Relaxed structures from a DFT study of the etch step (*O)2Si(OH)2 + HF(g) + NH3(g) → (*O)SiF(OH)2 + *OH + NH3(g) (HF breaking the Si-O back bond, with NH3 as the proton's relay) on α-quartz SiO2(0001) with 9.7 geminal silanols per nm²

They can include metastable forms and reference structures, such as a clean host or a free molecule. Learned potentials proposed many of the starting structures, and made any amorphous part.

A slab (FH29O84Si35), relaxed in r2SCAN+rVV10 with the first 56 atoms held:
149
Lattice="12.8783 0 0 -6.4392 11.153 0 0 0 27.5" pbc="T T F"
O 4.898 0.035 6
H 0.004 0.703 6.009
O 0.299 1.628 6
H 8.283 2.296 6.009
O 8.578 3.221 6
H 3.683 3.89 6.009
O 3.978 4.815 6
H -0.916 5.483 6.009
O -0.621 6.408 6
H 7.363 7.076 6.009
O 7.658 8.001 6
H 2.764 8.669 6.009
O 3.058 9.595 6
H -1.836 10.263 6.009
H 6.634 0.006 6.192
H 2.035 1.599 6.192
H 10.314 3.192 6.192
H 5.714 4.786 6.192
H 1.115 6.379 6.192
H -3.484 7.972 6.192
H 4.794 9.565 6.192
O 7.541 0.274 6.441
O 2.942 1.867 6.441
O -1.658 3.46 6.441
O 6.621 5.053 6.441
O 2.022 6.647 6.441
O -2.578 8.24 6.441
O 5.701 9.833 6.441
Si 4.106 0.968 7.098
Si -0.493 2.562 7.098
Si 7.786 4.155 7.098
Si 3.187 5.748 7.098
Si -1.413 7.341 7.098
Si 6.866 8.935 7.098
Si 2.267 10.528 7.098
O 9.677 0.513 7.697
O 5.077 2.107 7.697
O 0.478 3.7 7.697
O 8.757 5.293 7.697
O 4.157 6.887 7.697
O -0.442 8.48 7.697
O -5.042 10.073 7.697
O -0.869 1.538 8.291
O 7.41 3.131 8.291
O 2.81 4.724 8.291
O -1.789 6.317 8.291
O 6.49 7.911 8.291
O 1.891 9.504 8.291
O -2.709 11.097 8.291
Si 10.744 0.739 8.89
Si 6.144 2.333 8.89
Si 1.545 3.926 8.89
Si -3.054 5.519 8.89
Si 5.225 7.113 8.89
Si 0.625 8.706 8.89
Si -3.974 10.299 8.89
O 6.629 0.91 9.471
O 2.028 2.523 9.523
O 10.298 4.103 9.489
O 5.705 5.7 9.497
O 1.11 7.289 9.483
O -3.496 8.887 9.493
O 4.779 10.468 9.475
O 10.062 1.576 10.09
O 5.475 3.164 10.099
O 0.86 4.766 10.089
O 9.146 6.373 10.096
O 4.484 7.933 10.062
O -0.053 9.539 10.095
O -4.654 11.143 10.087
Si 1.77 1.472 10.717
Si 10.024 3.068 10.698
Si 5.433 4.659 10.703
Si 0.844 6.26 10.699
Si -3.761 7.867 10.719
Si 4.424 9.424 10.657
Si -0.106 11.038 10.685
O 4.868 0.102 11.317
O 2.958 9.681 11.276
O 0.314 1.635 11.419
O 8.581 3.289 11.38
O 3.975 4.844 11.369
O -0.599 6.49 11.383
O 7.686 8.136 11.422
O 7.435 0.134 11.843
O -1.699 3.291 11.809
O 6.571 4.897 11.825
O 1.99 6.477 11.817
O -2.607 8.093 11.829
O 5.507 9.593 11.83
O 2.872 1.653 11.886
Si 2.324 10.605 12.446
Si 4.18 0.939 12.514
Si -0.42 2.608 12.496
Si 7.863 4.211 12.5
Si 3.277 5.78 12.49
Si -1.307 7.421 12.499
Si 6.855 9.021 12.495
H -5.582 11.146 12.779
O 9.843 0.548 12.926
O 0.641 3.707 13.001
O 8.919 5.308 13.03
O 4.359 6.856 12.999
O -0.253 8.516 13.039
O -5.176 10.303 13.013
O 5.215 2.044 13.074
O -2.642 11.107 13.722
O -0.859 1.739 13.785
O 7.404 3.344 13.779
O 2.823 4.93 13.788
O -1.755 6.559 13.79
O 6.507 8.138 13.798
O 1.958 9.737 13.757
Si 10.736 0.856 14.253
Si 6.183 2.432 14.315
Si 1.567 4.049 14.289
Si -3.024 5.694 14.297
Si 5.272 7.218 14.294
Si 0.745 8.812 14.287
O 1.509 7.514 14.884
O 4.984 10.726 14.935
O 6.978 1.199 15.002
O 2.284 2.782 14.994
O -2.311 4.441 15.032
O 6.04 5.977 14.989
H 1.071 6.675 15.133
H 4.565 9.869 15.139
H -5.428 10.871 15.112
O 9.831 1.788 15.245
H 10.163 3.563 15.183
H 5.637 5.115 15.212
Si -3.176 10.772 15.202
H 6.577 0.36 15.294
H 8.878 1.583 15.267
H 1.82 1.99 15.319
O 5.307 3.351 15.346
H -0.301 4.78 15.299
O 0.658 4.952 15.306
H 8.026 6.491 15.303
O 8.982 6.667 15.281
H 3.378 7.866 15.278
O 4.329 8.081 15.31
H 4.368 3.119 15.429
O -0.055 9.667 15.419
H -3.355 8.434 15.451
O 1.763 0.133 15.556
O -2.82 9.243 15.569
H -0.949 9.354 15.649
F 4.174 0.492 16.167

A slab (FH29O84Si35), relaxed in r2SCAN+rVV10 with the first 56 atoms held:
149
Lattice="12.8783 0 0 -6.4392 11.153 0 0 0 27.5" pbc="T T F"
O 4.898 0.035 6
H 0.004 0.703 6.009
O 0.299 1.628 6
H 8.283 2.296 6.009
O 8.578 3.222 6
H 3.683 3.89 6.009
O 3.978 4.815 6
H -0.916 5.483 6.009
O -0.621 6.408 6
H 7.363 7.076 6.009
O 7.658 8.001 6
H 2.764 8.669 6.009
O 3.058 9.595 6
H -1.836 10.263 6.009
H 6.634 0.006 6.192
H 2.035 1.599 6.192
H 10.314 3.192 6.192
H 5.714 4.786 6.192
H 1.115 6.379 6.192
H -3.484 7.972 6.192
H 4.794 9.565 6.192
O 7.541 0.274 6.441
O 2.942 1.867 6.441
O -1.658 3.46 6.441
O 6.621 5.054 6.441
O 2.022 6.647 6.441
O -2.578 8.24 6.441
O 5.701 9.833 6.441
Si 4.106 0.968 7.098
Si -0.493 2.562 7.098
Si 7.786 4.155 7.098
Si 3.186 5.748 7.098
Si -1.413 7.342 7.098
Si 6.866 8.935 7.098
Si 2.267 10.528 7.098
O 9.677 0.514 7.697
O 5.077 2.107 7.697
O 0.478 3.7 7.697
O 8.757 5.293 7.697
O 4.157 6.887 7.697
O -0.442 8.48 7.697
O -5.042 10.073 7.697
O -0.869 1.538 8.291
O 7.41 3.131 8.291
O 2.81 4.724 8.291
O -1.789 6.317 8.291
O 6.49 7.911 8.291
O 1.891 9.504 8.291
O -2.709 11.097 8.291
Si 10.744 0.739 8.89
Si 6.144 2.333 8.89
Si 1.545 3.926 8.89
Si -3.054 5.519 8.89
Si 5.224 7.113 8.89
Si 0.625 8.706 8.89
Si -3.974 10.299 8.89
O 6.622 0.91 9.475
O 2.041 2.526 9.527
O 10.3 4.104 9.489
O 5.702 5.699 9.495
O 1.119 7.296 9.492
O -3.482 8.887 9.484
O 4.784 10.47 9.476
O 10.048 1.575 10.084
O 5.478 3.164 10.103
O 0.853 4.77 10.082
O 9.146 6.377 10.097
O 4.484 7.932 10.062
O -0.065 9.54 10.092
O -4.657 11.141 10.084
Si 1.743 1.468 10.719
Si 9.999 3.067 10.69
Si 5.422 4.66 10.7
Si 0.84 6.258 10.697
Si -3.761 7.876 10.713
Si 4.425 9.426 10.656
Si -0.122 11.037 10.685
O 4.854 0.111 11.323
O 0.265 1.7 11.332
O 8.543 3.304 11.341
O 2.949 9.69 11.255
O 3.959 4.838 11.358
O -0.607 6.494 11.369
O 7.688 8.174 11.405
O 7.415 0.125 11.849
O -1.764 3.285 11.839
O 6.547 4.91 11.834
O 1.972 6.46 11.835
O -2.612 8.098 11.831
O 5.49 9.585 11.843
O 2.839 1.651 11.902
Si 2.319 10.607 12.429
Si 4.157 0.95 12.513
Si -0.449 2.603 12.462
Si 7.849 4.219 12.481
Si 3.261 5.752 12.494
Si -1.309 7.421 12.488
Si 6.859 9.04 12.494
O 9.824 0.564 12.906
O 0.585 3.731 12.97
O 8.911 5.308 13.017
O 4.336 6.821 13.022
O -0.253 8.512 13.038
O -5.134 10.3 12.977
O 5.187 2.056 13.088
O 1.976 9.724 13.74
H -5.555 10.81 13.68
O -2.628 11.113 13.74
O -0.849 1.724 13.762
O 7.408 3.338 13.757
O 2.808 4.868 13.777
O -1.752 6.554 13.779
O 6.485 8.138 13.783
Si 10.734 0.855 14.224
Si 6.199 2.42 14.301
Si 1.511 4.043 14.258
Si -3.033 5.703 14.281
Si 5.266 7.214 14.293
Si 0.771 8.791 14.267
O 1.533 7.485 14.851
O 4.954 10.715 14.904
O 7.008 1.174 14.952
O 2.147 2.73 14.979
O -2.337 4.458 15.048
O 6.054 5.985 14.995
H 1.082 6.653 15.102
H 4.535 9.859 15.107
H 8.889 1.594 15.234
O 9.843 1.799 15.223
H 10.155 3.565 15.157
H 5.661 5.12 15.216
O 8.983 6.703 15.249
Si -3.058 10.755 15.232
H 6.594 0.347 15.256
H -0.339 4.815 15.26
O 0.624 4.959 15.286
H 8.024 6.546 15.262
H 3.37 7.848 15.266
O 4.32 8.064 15.319
H 1.563 2.068 15.36
O 5.37 3.337 15.376
H -3.299 8.429 15.443
O -0.014 9.625 15.428
F -4.592 11.105 15.498
H 4.467 3.041 15.554
O -2.761 9.224 15.639
H -0.905 9.298 15.647
O 4.275 0.568 16.188
H 4.306 0.396 17.13

A slab (FH29O84Si35), relaxed in r2SCAN+rVV10 with the first 56 atoms held:
149
Lattice="12.8783 0 0 -6.4392 11.153 0 0 0 27.5" pbc="T T F"
O 4.898 0.035 6
H 0.004 0.703 6.009
O 0.299 1.628 6
H 8.283 2.296 6.009
O 8.578 3.221 6
H 3.683 3.89 6.009
O 3.978 4.815 6
H -0.916 5.483 6.009
O -0.621 6.408 6
H 7.363 7.076 6.009
O 7.658 8.001 6
H 2.764 8.669 6.009
O 3.058 9.595 6
H -1.836 10.263 6.009
H 6.634 0.006 6.192
H 2.035 1.599 6.192
H 10.314 3.192 6.192
H 5.714 4.786 6.192
H 1.115 6.379 6.192
H -3.484 7.972 6.192
H 4.794 9.565 6.192
O 7.541 0.274 6.441
O 2.942 1.867 6.441
O -1.658 3.46 6.441
O 6.621 5.053 6.441
O 2.022 6.647 6.441
O -2.578 8.24 6.441
O 5.701 9.833 6.441
Si 4.106 0.968 7.098
Si -0.493 2.562 7.098
Si 7.786 4.155 7.098
Si 3.187 5.748 7.098
Si -1.413 7.341 7.098
Si 6.866 8.935 7.098
Si 2.267 10.528 7.098
O 9.677 0.513 7.697
O 5.077 2.107 7.697
O 0.478 3.7 7.697
O 8.757 5.293 7.697
O 4.157 6.887 7.697
O -0.442 8.48 7.697
O -5.042 10.073 7.697
O -0.869 1.538 8.291
O 7.41 3.131 8.291
O 2.81 4.724 8.291
O -1.789 6.317 8.291
O 6.49 7.911 8.291
O 1.891 9.504 8.291
O -2.709 11.097 8.291
Si 10.744 0.739 8.89
Si 6.144 2.333 8.89
Si 1.545 3.926 8.89
Si -3.054 5.519 8.89
Si 5.225 7.113 8.89
Si 0.625 8.706 8.89
Si -3.974 10.299 8.89
O -3.452 8.877 9.428
O 6.621 0.923 9.503
O 2.005 2.496 9.468
O 10.289 4.102 9.496
O 5.681 5.683 9.464
O 1.061 7.289 9.532
O 4.807 10.491 9.514
O 10.028 1.568 10.075
O 5.453 3.174 10.079
O 0.83 4.748 10.081
O 9.148 6.375 10.086
O 4.593 7.955 10.115
O -0.063 9.551 10.084
O -4.618 11.121 10.124
Si 1.763 1.477 10.696
Si 9.994 3.055 10.69
Si 5.411 4.665 10.687
Si 0.767 6.227 10.72
Si -3.728 7.882 10.666
Si 4.554 9.448 10.726
Si -0.078 11.033 10.71
O 7.721 8.2 11.325
O 4.924 0.098 11.423
O 0.31 1.649 11.38
O 8.54 3.276 11.359
O 3.955 4.863 11.356
O -0.677 6.416 11.426
O 3.086 9.632 11.372
O 7.516 0.086 11.821
O 2.927 1.774 11.779
O -1.744 3.239 11.816
O 6.564 4.941 11.788
O -2.595 8.13 11.785
O 1.889 6.398 11.866
O 5.676 9.685 11.878
Si 4.267 1.167 12.437
Si 7.874 4.276 12.443
Si -0.44 2.574 12.476
Si 3.191 5.708 12.503
Si -1.356 7.413 12.511
Si 6.937 8.91 12.538
Si 2.37 10.553 12.488
O 5.382 2.297 12.794
O 8.984 5.356 12.89
O 9.871 0.495 13.003
O 0.594 3.702 12.969
O -0.251 8.479 13
O 4.15 6.836 13.092
O -4.982 9.858 13.442
O 6.443 7.793 13.57
O -0.854 1.747 13.803
O 7.442 3.522 13.814
O 2.805 4.786 13.778
O 1.939 9.698 13.788
O 3.89 0.506 13.872
O -1.886 6.691 13.862
Si 6.218 2.525 14.175
Si 10.751 0.88 14.305
H 3.242 1.054 14.34
Si 1.504 3.977 14.277
Si -3.067 5.654 14.261
Si 5.172 7.154 14.3
Si 0.658 8.847 14.289
O 6.995 1.248 14.793
O -2.226 4.405 14.864
H 6.581 0.394 15.036
O 2.18 2.658 14.957
Si -4.683 9.867 15.048
H 10.235 3.552 15.108
O 5.817 5.914 15.11
O 1.344 7.599 15.052
O 5.009 10.82 15.11
H 8.869 1.657 15.22
H 4.297 3.055 15.244
H 5.427 5.028 15.24
H 7.832 5.991 15.224
H 0.933 6.733 15.227
H -1.181 9.751 15.242
H 4.674 9.905 15.237
O 9.827 1.836 15.257
H 1.672 1.906 15.322
O 5.239 3.274 15.255
H -0.347 4.733 15.254
O 0.618 4.882 15.306
O 8.755 6.289 15.329
H 3.415 8.066 15.281
O 4.376 8.213 15.268
F -3.131 9.614 15.289
O -0.217 9.833 15.259
O 1.325 0.18 15.628
H 0.349 0.19 15.682
H 7.885 7.895 15.943
O 7.44 8.758 15.937
